Relaxed structures: amorphous SiO2/HfO2 with an oxide layer of 50% Al and 50% Te

Each slab has the added oxide between SiO2 below and HfO2 above. Learned potentials melted, quenched and relaxed it. DFT then relaxed only its middle, for up to 12 steps.

A slab (Al4Hf24O110Si24Te4), relaxed in r2SCAN:
166
Lattice="10.5 0 0 0 10.5 0 0 0 29" pbc="T T F"
O 7.008 1.477 5.162
O 7.602 4.289 5.195
O 7.91 9.407 5.248
O 3.692 1.853 5.362
O 8.846 6.849 5.421
O 3.615 4.779 5.463
O 2.352 7.379 5.538
O 5.194 10.15 5.566
O 0.074 8.82 5.771
Si 6.789 10.482 5.807
Si 7.038 2.917 5.932
O 2.514 9.981 5.864
Si 9.007 8.393 5.973
Si 3.836 0.393 6.116
Si 3.943 3.288 6.117
Si 7.943 5.652 6.068
Si 2.973 6.073 6.285
Si 1.629 8.667 6.259
O 6.534 6.389 6.38
O 5.534 3.272 6.473
O 1.665 5.462 7.036
O 8.116 2.613 7.098
O 2.869 3.189 7.347
O 4.109 6.675 7.291
O 8.678 5.124 7.432
O 6.96 10.434 7.427
O 8.649 8.45 7.572
O 3.984 0.674 7.722
O 0.127 3.354 7.65
Si 5.672 6.67 7.711
Si 1.584 4.051 7.815
Si 9.042 3.619 7.946
O 1.655 8.47 7.885
Si 7.398 9.168 8.348
O 6.181 8.06 8.407
O 5.913 5.393 8.679
Si 3.656 0.522 9.265
O 1.793 4.271 9.4
O 8.782 3.62 9.523
Si 1.685 8.793 9.453
O 2.262 10.293 9.548
O 3.479 2.021 9.774
O 7.896 9.653 9.787
O 4.86 10.319 10.119
O 2.694 7.766 10.16
Si 5.626 5.241 10.301
O 0.293 8.739 10.271
O 5.32 3.681 10.533
O 8.783 1.43 10.837
Si 9.175 2.987 10.947
O 4.337 6.032 10.87
Si 4.13 2.741 11.038
Si 1.603 4.157 10.991
O 6.881 5.629 11.247
Si 8.188 10.461 11.154
O 0.232 3.338 11.31
Si 2.955 6.718 11.354
O 1.711 5.68 11.515
Si 5.188 0.096 11.696
O 2.863 3.44 11.755
Si 0.165 8.934 11.901
O 4.833 1.651 11.995
O 6.775 10.426 11.97
O 8.277 3.585 12.133
O 9.32 9.828 12.105
O 1.56 9.648 12.409
Si 7.456 4.914 12.608
O 10.459 7.612 12.723
O 4.254 9.726 12.66
O 3.081 7.474 12.782
Si 2.866 9.046 13.211
O 8.437 5.895 13.401
O 6.306 4.449 13.644
Al 9.765 6.826 14.076
Te 9.198 2.023 14.654
Te 4.26 2.347 14.745
O 2.681 9.247 14.785
Te 6.849 7.431 15.046
O 7.904 0.737 15.059
O 0.546 6.258 15.071
O 8.664 7.758 15.191
O 4.906 0.446 15.343
O 8.401 3.57 15.296
O 3.553 4.074 15.347
Al 6.755 4.16 15.334
O 5.802 2.741 15.833
Al 6.538 0.205 16.004
O 2.852 1.814 15.997
Te 2.242 6.342 16.007
O 10.361 1.871 16.073
O 6.588 5.796 16.105
O 6.411 8.885 16.182
Hf 3.082 10.226 16.579
O 1.543 4.745 16.841
Al 2.738 3.417 16.854
O 1.308 7.221 17.465
O 3.67 8.59 17.534
O 3.732 6.151 17.643
O 1.344 10.46 17.552
O 6.772 0.421 17.774
O 4.338 0.482 17.999
O 4.179 3.63 17.95
O 6.766 3.748 18.017
O 9.434 0.064 18.094
Hf 0.114 1.758 18.079
O 9.668 3.721 18.11
O 9.382 7.169 18.195
Hf 5.568 5.436 18.28
O 6.33 7.297 18.299
O 1.849 2.737 18.394
Hf 0.142 5.508 18.381
Hf 0.179 8.881 18.402
Hf 5.428 9.17 18.435
Hf 5.535 2.073 18.476
Hf 2.996 7.286 19.37
Hf 8.195 3.741 19.599
O 1.746 5.456 19.565
Hf 8.175 0.244 19.655
Hf 3.042 3.803 19.721
Hf 7.961 7.285 19.682
O 1.537 8.528 19.693
O 7.072 1.973 19.834
O 7.044 5.444 19.806
O 6.983 9.143 19.807
O 9.668 1.898 19.957
O 4.352 5.412 20.008
O 4.402 8.621 20.027
O 4.382 2.262 20.086
O 9.54 5.407 20.082
O 9.463 8.961 20.072
O 3.144 0.202 21.735
O 8.394 0.185 21.734
O 3.145 3.696 21.728
O 8.394 3.686 21.729
O 3.144 7.204 21.732
O 8.394 7.189 21.732
O 0.423 0.195 21.93
O 5.674 0.193 21.927
O 0.423 3.693 21.93
O 5.673 3.693 21.924
O 0.421 7.198 21.932
O 5.673 7.196 21.926
Hf 4.558 1.944 22.213
Hf 9.809 1.942 22.216
Hf 4.561 5.445 22.21
Hf 9.811 5.442 22.215
Hf 4.557 8.945 22.217
Hf 9.807 8.945 22.219
Hf 1.894 0.198 23.322
Hf 7.143 0.188 23.319
Hf 1.899 3.696 23.317
Hf 7.146 3.688 23.314
Hf 1.896 7.199 23.319
Hf 7.144 7.189 23.317
O 0.748 1.947 23.746
O 5.997 1.941 23.741
O 8.438 1.937 23.687
O 3.192 1.951 23.69
O 0.754 5.447 23.741
O 3.195 5.448 23.682
O 6.001 5.442 23.738
O 8.443 5.433 23.687
O 3.189 8.949 23.692
O 5.996 8.941 23.745
O 8.438 8.934 23.693
O 0.747 8.95 23.748

A slab (Al4Hf24O110Si24Te4), relaxed in r2SCAN:
166
Lattice="10.5 0 0 0 10.5 0 0 0 29" pbc="T T F"
O 9.705 2.914 5.139
O 0.666 5.363 5.057
O 2.442 7.147 5.427
O 4.953 0.424 5.498
O 10.183 0.298 5.566
O 7.594 1.298 5.577
O 0.193 8.203 5.663
O 2.316 9.972 5.664
Si 9.18 1.547 5.916
Si 10.303 4.247 5.872
O 4.221 5.457 5.905
Si 0.956 6.766 5.88
O 5.508 2.968 6.033
O 4.506 8.368 6.125
Si 0.749 9.684 6.129
Si 6.073 1.426 6.18
O 6.653 5.391 6.17
Si 3.874 9.891 6.2
O 9.153 5.271 6.331
Si 3.725 6.947 6.363
Si 5.353 4.503 6.55
O 0.578 3.699 7.194
Si 7.882 5.614 7.176
O 9.308 1.839 7.514
O 0.909 6.389 7.479
O 6.154 0.969 7.745
O 7.91 7.113 7.826
O 0.769 9.697 7.762
O 3.804 10.355 7.764
O 3.369 6.848 7.959
O 5.13 4.514 8.171
Si 10.492 2.656 8.289
O 7.689 4.542 8.397
Si 4.909 0.551 8.714
O 1.204 1.643 8.667
Si 2.011 6.292 8.665
Si 0.864 0.107 9.128
Si 6.313 4.665 9.27
O 2.232 4.847 9.411
Si 7.763 7.063 9.444
O 4.335 1.865 9.469
O 9.888 3.335 9.628
O 9.89 0.144 9.833
O 5.504 10.027 9.77
O 6.44 6.182 9.866
O 1.553 7.281 9.882
O 9.099 6.328 10.052
O 7.723 8.466 10.202
O 1.962 10.208 10.254
O 6.142 3.583 10.438
Si 4.89 2.598 10.806
O 7.387 0.623 10.938
Si 2.422 4.438 10.989
Si 8.959 0.501 11.118
Si 10.059 3.308 11.24
O 3.704 3.551 11.34
Si 5.741 10.413 11.348
O 1.114 3.654 11.531
Si 1.64 7.118 11.489
Si 9.276 6.126 11.637
Si 2.62 9.943 11.732
O 9.593 1.865 11.807
O 2.602 5.841 11.819
Si 7.868 8.627 11.818
O 4.195 9.806 11.758
O 5.321 1.483 11.889
O 9.173 4.525 11.949
O 0.215 6.647 12.138
O 9.107 9.659 12.118
O 2.028 8.476 12.222
O 8.2 7.112 12.407
O 6.484 9.257 12.366
O 2.16 0.517 12.87
Al 2.845 0.481 14.462
O 0.613 3.63 14.475
O 4.396 10.23 14.622
Te 6.137 0.336 14.799
Te 7.789 4.818 14.901
Te 0.893 5.401 14.903
Te 10.363 10.095 14.941
O 8.147 3.039 15.238
O 9.528 5.677 15.435
O 1.678 10.018 15.398
O 2.899 1.888 15.617
O 10.064 1.339 15.712
O 5.693 1.943 15.668
Hf 1.069 2.653 16.336
O 2.015 4.71 16.275
O 6.625 5.201 16.264
O 6.485 9.816 16.293
O 9.725 9.178 16.375
Al 4.307 2.048 16.712
Al 8.618 2.333 16.817
O 9.963 3.421 17.343
O 8.393 0.836 17.835
O 4.322 0.756 17.921
O 4.551 3.322 17.937
O 7.493 3.074 18.009
O 1.022 0.619 18.051
O 1.896 2.942 18.11
O 4.527 5.856 18.143
O 4.495 8.735 18.208
O 1.131 8.582 18.258
O 8.001 8.705 18.34
Hf 6.267 9.806 18.348
Hf 6.339 4.765 18.357
O 0.911 5.557 18.435
O 8.235 5.596 18.373
Hf 9.831 9.83 18.412
Hf 2.817 4.784 18.487
Hf 2.733 9.89 18.563
Al 9.806 4.804 18.782
O 6.294 0.885 19.654
Hf 1.021 1.964 19.705
Hf 8.025 2.015 19.665
Hf 4.527 2.101 19.708
Hf 8.084 7.217 19.742
Hf 4.566 7.302 19.692
Hf 1.003 7.203 19.756
O 9.778 0.866 19.918
O 2.811 6.219 19.949
O 6.305 6.186 19.865
O 2.789 0.896 19.971
O 9.815 3.439 20.006
O 6.212 3.45 20.123
O 9.791 6.154 20.137
O 6.224 8.697 20.144
O 9.834 8.675 20.13
O 2.968 3.53 20.175
O 2.833 8.728 20.187
O 1.051 2.312 21.822
O 4.554 2.309 21.817
O 8.052 2.313 21.816
O 1.059 7.562 21.803
O 4.554 7.561 21.814
O 8.053 7.563 21.807
O 1.059 4.837 22.006
O 4.556 4.837 22.007
O 8.056 4.84 22.005
O 1.057 10.092 22
O 4.558 10.088 22.013
O 8.055 10.091 22.008
Hf 2.807 3.721 22.3
Hf 6.306 3.723 22.296
Hf 9.805 3.725 22.301
Hf 2.806 8.974 22.292
Hf 6.307 8.975 22.298
Hf 9.806 8.978 22.286
Hf 1.055 1.057 23.401
Hf 4.557 1.06 23.402
Hf 8.056 1.062 23.4
Hf 1.059 6.314 23.39
Hf 4.558 6.308 23.397
Hf 8.057 6.313 23.392
O 2.806 2.354 23.776
O 6.304 2.354 23.771
O 9.799 2.357 23.778
O 2.809 5.163 23.822
O 6.307 5.162 23.82
O 9.808 5.168 23.82
O 2.801 7.606 23.767
O 6.309 7.603 23.77
O 9.807 7.608 23.757
O 2.802 10.411 23.821
O 6.309 10.412 23.828
O 9.808 10.413 23.818

A slab (Al4Hf24O110Si24Te4), relaxed in r2SCAN:
166
Lattice="10.5 0 0 0 10.5 0 0 0 30" pbc="T T F"
O 9.567 7.525 5.494
O 6.724 8.22 5.472
O 1.742 6.793 5.95
O 4.538 7.1 5.993
Si 8.147 7.855 6.262
Si 5.357 8.448 6.411
Si 0.199 6.823 6.472
O 7.968 3.675 6.642
O 10.166 5.298 6.722
Si 3.17 6.574 6.722
O 4.016 9.436 6.753
O 6.979 1.038 6.935
O 5.403 3.307 6.922
O 3.407 5.007 6.973
O 8.493 9.266 7.044
O 7.877 6.436 7.106
Si 6.842 2.643 7.27
Si 8.683 5.002 7.328
O 6.141 8.973 7.768
Si 7.304 10.127 7.755
Si 4.506 4.257 7.889
O 0.11 7.643 7.874
O 3.148 7.397 8.126
Si 3.329 9.028 8.201
O 1.824 9.548 8.451
O 5.345 5.358 8.802
O 6.963 2.756 8.88
O 3.683 3.305 8.9
O 8.854 4.557 8.901
Si 0.592 8.653 9.038
O 7.638 0.006 9.282
O 9.391 1.949 9.528
O 4.172 9.455 9.517
O 10.077 9.801 9.521
Si 8.349 3.198 9.68
Si 9.006 0.414 10.021
Si 5.386 5.755 10.344
O 0.822 7.735 10.334
Si 3.429 3.479 10.492
O 5.121 7.317 10.507
O 1.87 3.712 10.83
Si 4.808 8.866 10.902
O 4.185 4.866 10.974
O 6.754 5.456 11.096
O 8.771 7.071 11.136
O 4.042 2.24 11.275
O 8.244 3.331 11.28
Si 10.337 7.17 11.49
O 6.11 9.594 11.498
O 8.509 0.326 11.576
O 0.498 5.741 11.788
Si 7.74 6.243 12.096
O 3.699 8.669 12.097
Si 1.225 4.331 12.19
Si 7.061 0.147 12.343
Te 2.967 6.852 12.291
O 6.195 1.505 12.425
O 0.032 3.385 12.654
Si 8.92 3.628 12.739
O 10.43 8.186 12.73
Si 4.667 1.941 12.767
O 8.587 5.214 12.983
O 6.957 7.229 13.105
O 2.387 4.752 13.226
O 3.797 0.646 13.261
O 4.404 6.277 13.331
O 4.537 3.213 13.693
O 2.084 7.272 13.921
O 7.381 10.2 13.883
O 8.461 2.823 14.007
O 1.578 9.701 14.025
Si 0.804 8.316 14.073
Al 4.051 4.728 14.318
Si 2.717 0.283 14.391
O 1.806 1.593 14.728
Te 5.991 7.121 14.777
O 5.67 5.331 15.122
Si 7.184 0.479 15.327
O 5.811 1.349 15.33
O 0.006 7.751 15.334
Al 8.976 2.869 15.686
O 7.534 7.179 15.821
O 3.497 10.334 15.781
O 3.156 4.951 15.947
O 8.391 1.25 15.992
O 9.011 4.579 16.212
Al 5.016 0.34 16.488
Te 2.263 6.51 16.521
Hf 9.234 6.614 16.509
O 6.601 9.817 16.452
Te 1.585 1.526 16.683
O 0.081 2.734 16.654
O 0.544 10.458 16.708
O 0.632 5.718 17.006
O 9.446 8.015 18.035
O 5.213 0.561 18.227
O 8.47 2.994 18.332
Hf 10.237 4.132 18.256
O 2.739 6.236 18.326
O 5.271 3.178 18.448
O 8.669 5.618 18.431
O 5.391 5.671 18.518
O 8.716 0.112 18.606
O 1.77 3.638 18.597
Hf 6.871 9.667 18.584
O 1.631 0.842 18.705
O 5.027 8.599 18.662
O 2.02 8.752 18.696
Hf 0.154 9.746 18.686
Hf 6.962 4.295 18.917
Hf 3.667 4.37 18.852
Al 3.565 9.339 19.385
O 7.21 8.059 19.771
Hf 8.991 7.002 19.923
Hf 8.673 1.646 19.96
Hf 5.2 1.707 19.972
O 10.277 2.975 20.015
Hf 5.343 7.014 19.998
Hf 1.801 7.112 20.062
Hf 1.602 2.111 20.15
O 0.172 5.659 20.161
O 6.854 0.294 20.337
O 6.957 2.845 20.342
O 3.527 2.865 20.274
O 0.076 8.242 20.274
O 3.672 0.248 20.436
O 10.471 0.44 20.471
O 3.581 5.51 20.489
O 7.067 5.597 20.489
O 3.563 8.019 20.575
O 1.784 1.464 22.115
O 5.296 1.465 22.112
O 8.79 1.471 22.112
O 1.793 6.713 22.107
O 5.288 6.716 22.109
O 8.788 6.718 22.107
O 1.79 4.184 22.303
O 5.289 4.186 22.299
O 8.789 4.191 22.307
O 1.788 9.436 22.304
O 5.289 9.438 22.309
O 8.788 9.441 22.303
Hf 0.038 0.056 22.596
Hf 3.538 0.05 22.595
Hf 7.039 0.056 22.597
Hf 0.041 5.303 22.59
Hf 3.539 5.302 22.59
Hf 7.038 5.304 22.59
Hf 1.788 2.717 23.698
Hf 5.29 2.719 23.694
Hf 8.789 2.718 23.698
Hf 1.788 7.964 23.693
Hf 5.288 7.965 23.696
Hf 8.788 7.968 23.692
O 0.036 1.422 24.073
O 3.541 1.421 24.064
O 7.043 1.423 24.072
O 0.04 3.865 24.121
O 3.54 3.863 24.12
O 7.037 3.866 24.119
O 0.041 6.672 24.061
O 3.539 6.669 24.065
O 7.038 6.672 24.064
O 0.037 9.113 24.12
O 3.535 9.112 24.123
O 7.039 9.114 24.122

A slab (Al4Hf24O110Si24Te4), relaxed in r2SCAN:
166
Lattice="10.5 0 0 0 10.5 0 0 0 29" pbc="T T F"
O 8.241 4.316 5.088
O 5.349 4.508 5.221
O 0.232 5.026 5.207
O 10.277 2.437 5.61
O 2.716 5.594 5.621
O 0.695 7.567 5.678
Si 9.689 3.949 5.794
Si 6.854 4.629 5.903
O 0.072 10.287 5.856
O 8.18 1.117 6.05
Si 1.188 6.043 6.025
O 2.595 9.152 6.037
Si 3.985 4.705 6.146
O 5.634 1.477 6.27
Si 0.996 9.025 6.344
Si 9.772 1.103 6.408
O 3.477 3.138 6.385
O 6.851 6.189 6.413
O 5.046 8.304 6.849
Si 7.044 1.832 6.965
Si 4.295 1.884 7.082
O 6.988 3.467 7.054
Si 3.743 9.258 7.186
O 3.729 0.395 7.399
O 9.613 4.097 7.421
O 4.532 5.652 7.397
Si 5.669 6.847 7.352
O 0.929 5.877 7.636
O 0.747 9.041 7.955
O 9.845 1.242 8.059
O 7.288 1.22 8.461
O 4.702 2.615 8.467
Si 10.188 5.199 8.459
O 3.22 8.6 8.579
O 8.946 6.193 8.744
O 6.398 7.083 8.777
Si 8.699 0.68 9.028
O 8.94 9.572 9.078
Si 0.013 9.165 9.365
O 2.125 2.139 9.455
O 0.367 4.425 9.685
Si 7.67 6.601 9.725
Si 3.7 2.627 9.771
Si 1.548 3.494 10.244
O 3.091 4.11 10.226
O 0.231 7.769 10.157
Te 4.169 8.088 10.316
O 0.573 10.296 10.408
O 8.837 1.35 10.472
O 7.188 5.249 10.456
O 4.054 9.905 10.765
O 7.811 7.718 10.863
O 4.353 1.824 11.019
O 6.747 2.838 11.05
O 2.661 7.321 11.095
O 6.567 0.286 11.508
Si 7.649 1.596 11.514
Si 1.081 7.512 11.514
Si 6.541 4.353 11.604
O 0.989 3.157 11.711
Si 4.854 0.461 11.761
O 4.987 4.685 11.903
Si 0.193 10.164 12.007
O 9.153 9.783 12.198
O 0.481 6.261 12.265
O 5.356 8.214 12.466
O 1.083 8.85 12.465
Hf 7.387 8.859 12.49
O 0.77 0.869 12.926
O 8.391 1.974 12.893
O 7.323 4.398 13.043
Si 1.33 2.384 13.084
O 4.675 0.257 13.302
O 2.917 2.421 13.393
O 2.617 4.989 13.402
Te 4.164 3.996 13.643
Si 7.555 2.996 13.881
O 7.102 7.263 13.959
O 6.17 2.258 14.126
Hf 0.78 5.447 14.054
O 0.475 3.221 14.236
Al 5.272 7.655 14.175
O 7.235 9.989 14.208
O 9.494 6.096 14.687
O 1.939 7.168 14.662
Al 5.719 0.617 14.758
O 4.611 6.132 14.792
O 10.046 9.021 14.839
Te 1.379 8.957 15.137
O 8.404 3.38 15.154
Te 7.856 6.361 15.469
Al 9.903 2.663 15.613
O 5.14 8.726 15.561
O 4.368 1.241 15.849
O 3.589 3.887 15.872
Hf 8.465 9.952 15.922
O 9.839 0.977 16.046
O 1.234 5.174 16.066
Hf 3.182 5.882 16.234
O 6.828 0.695 16.33
O 8.171 7.909 16.431
Si 3.401 2.347 16.512
O 1.869 1.973 16.786
O 1.266 8.313 16.873
O 9.951 3.2 17.288
Al 5.125 8.572 17.327
O 4.269 7.021 17.632
Hf 5.599 0.819 17.92
Hf 0.66 4.637 17.922
O 4.062 9.902 17.931
O 9.307 9.896 17.889
O 4.235 2.542 17.953
Hf 0.106 1.294 18.166
O 2.603 5.199 18.214
O 6.511 9.32 18.218
O 10.245 6.249 18.451
Hf 0.128 8.213 18.613
O 1.276 10.336 18.834
O 1.24 3.026 19.199
O 6.809 1.16 19.355
O 1.89 7.894 19.538
Hf 3.171 3.053 19.639
Hf 3.439 6.574 19.587
Hf 2.998 9.813 19.644
Hf 8.079 10.127 19.603
O 9.517 1.093 19.864
O 3.863 1.174 20.071
O 4.175 4.734 20.138
O 4.353 8.27 20.112
O 9.372 8.491 20.098
O 2.97 2.999 21.747
O 8.22 2.993 21.748
O 2.969 6.494 21.747
O 8.219 6.496 21.747
O 2.968 9.993 21.746
O 8.219 9.995 21.748
O 0.25 2.994 21.944
O 5.498 2.994 21.945
O 0.248 6.49 21.944
O 5.498 6.496 21.943
O 0.246 9.993 21.944
O 5.499 9.995 21.944
Hf 4.386 1.244 22.228
Hf 9.635 1.244 22.23
Hf 4.384 4.745 22.23
Hf 9.635 4.742 22.231
Hf 4.384 8.245 22.229
Hf 9.634 8.241 22.23
Hf 1.722 2.993 23.334
Hf 6.972 2.994 23.334
Hf 1.722 6.491 23.334
Hf 6.97 6.494 23.333
Hf 1.721 9.992 23.331
Hf 6.972 9.994 23.335
O 3.018 1.245 23.699
O 8.269 1.247 23.705
O 3.018 4.747 23.706
O 8.266 4.745 23.702
O 3.019 8.244 23.704
O 8.27 8.244 23.706
O 0.577 1.244 23.757
O 5.826 1.244 23.759
O 0.575 4.742 23.76
O 5.825 4.745 23.758
O 0.578 8.242 23.754
O 5.827 8.246 23.757

A slab (Al4Hf24O110Si24Te4), relaxed in r2SCAN:
166
Lattice="10.5 0 0 0 10.5 0 0 0 29" pbc="T T F"
O 6.974 1.133 5.123
O 1.548 0.157 5.348
O 4.211 0.313 5.304
O 9.504 0.503 5.314
O 8.792 3.213 5.313
Si 8.408 1.641 5.712
O 10.424 8.464 5.841
Si 5.689 0.572 5.974
Si 2.854 0.858 6.02
O 9.564 5.928 5.962
Si 0.152 10.073 6.007
O 3.076 2.492 6.095
O 7.142 5.053 6.24
Si 8.686 4.574 6.258
O 6.045 9.573 6.468
Si 9.586 7.378 6.739
O 8.088 7.968 6.838
O 4.683 4.481 6.857
O 5.433 1.809 7.011
Si 4.251 2.934 7.156
O 8.391 1.663 7.347
Si 5.97 5.375 7.304
O 5.741 6.997 7.383
Si 6.633 8.383 7.381
O 2.651 0.529 7.63
O 0.215 10.229 7.643
O 0.504 2.255 7.685
O 9.149 4.119 7.752
Si 9.465 2.589 8.149
Si 1.196 0.878 8.264
O 10.138 7.206 8.272
O 3.826 2.789 8.696
O 6.43 4.784 8.74
O 6.766 9.087 8.823
O 1.835 5.804 9.138
Si 0.677 6.934 9.481
O 9.351 2.304 9.759
O 0.958 0.749 9.88
O 1.625 8.26 9.942
O 4.243 4.82 10.103
O 4.388 8.603 10.118
Si 5.784 9.439 10.08
O 5.372 0.517 10.168
Si 5.801 4.555 10.169
Si 2.75 5.285 10.381
O 6.238 3.076 10.624
Si 10.124 1.21 10.679
O 10.274 6.379 10.676
Si 2.985 8.145 10.841
O 9.055 0.069 11.146
Si 5.612 1.734 11.198
O 1.96 4.199 11.244
O 6.482 5.586 11.233
O 3.057 6.608 11.297
O 6.746 9.195 11.412
Si 7.712 10.338 12.03
O 0.157 1.88 12.074
O 4.297 2.158 12.076
O 6.82 1.189 12.197
Al 0.935 3.444 12.318
Al 9.944 6.213 12.335
O 2.978 8.96 12.292
Si 6.991 5.84 12.724
O 8.33 6.679 12.845
O 10.005 4.373 12.853
O 0.565 7.089 13.236
Si 3.775 2.841 13.434
O 2.115 2.771 13.547
O 7.192 4.37 13.479
O 5.838 6.511 13.64
O 8.267 10.028 13.554
O 4.246 4.362 13.73
Te 8.569 3.147 13.833
Si 3.214 8.419 13.789
O 3.326 6.827 13.999
Te 1.101 0.849 14.212
Si 4.543 5.844 14.351
O 4.319 1.884 14.634
O 4.349 9.207 14.668
Al 0.628 7.569 14.829
O 1.961 8.822 14.821
O 10.257 1.842 14.959
Te 7.976 9.024 15.133
O 7.083 2.138 15.158
O 9.745 8.588 15.334
O 9.136 4.133 15.404
O 4.789 5.797 15.947
O 1.92 0.697 16.012
O 0.954 6.335 15.995
Te 5.494 2.467 16.078
Hf 3.354 9.629 16.351
O 8.06 10.381 16.435
Si 10.217 3.868 16.572
O 1.267 3.484 16.66
O 4.827 0.81 16.936
O 2.06 8.444 17.529
O 4.478 8.47 17.617
O 9.777 2.621 17.658
O 9.86 5.062 17.68
Hf 1.392 1.689 17.807
O 6.788 5.053 17.817
Hf 5.073 6.33 17.82
O 6.748 2.233 17.916
Hf 1.209 6.602 17.859
O 6.813 7.609 17.881
Hf 8.424 1.073 18.03
O 9.863 7.648 18.028
O 3.228 2.661 18.149
O 3.095 5.905 18.225
O 10.413 0.233 18.43
Hf 8.297 6.326 18.394
O 2.781 0.206 18.506
Al 4.33 1.204 18.713
Hf 3.204 8.829 19.292
O 8.066 10.085 19.287
Hf 6.606 3.674 19.402
O 4.939 4.89 19.442
Hf 6.411 8.898 19.442
Hf 9.967 9.025 19.428
Hf 10.043 3.808 19.53
Hf 3.035 4.173 19.453
O 1.144 5.082 19.524
O 4.955 10.227 19.561
O 1.178 2.471 19.785
O 8.339 4.932 19.841
O 8.414 2.347 19.873
O 4.942 2.373 19.94
O 4.829 7.581 19.916
O 1.31 7.998 19.881
O 8.29 7.672 19.975
O 3.071 8.85 21.549
O 10.074 8.851 21.55
O 3.067 3.603 21.554
O 6.579 3.601 21.556
O 10.075 3.603 21.557
O 6.579 8.851 21.55
O 3.07 1.074 21.748
O 6.575 1.073 21.746
O 3.073 6.323 21.749
O 6.571 6.321 21.745
O 10.071 6.322 21.749
O 10.072 1.075 21.751
Hf 1.321 2.19 22.04
Hf 4.822 2.187 22.033
Hf 8.324 2.191 22.038
Hf 1.321 7.437 22.031
Hf 4.823 7.437 22.034
Hf 8.322 7.439 22.032
Hf 3.071 4.851 23.14
Hf 6.572 4.853 23.14
Hf 10.071 4.852 23.142
Hf 3.071 10.098 23.135
Hf 6.574 10.102 23.136
Hf 10.072 10.099 23.137
O 1.324 3.555 23.516
O 4.819 3.556 23.504
O 8.327 3.557 23.515
O 1.324 8.802 23.506
O 4.823 8.806 23.504
O 8.325 8.805 23.507
O 1.321 0.745 23.566
O 4.823 0.747 23.558
O 8.321 0.748 23.565
O 1.32 5.999 23.563
O 4.823 5.999 23.566
O 8.318 6 23.563
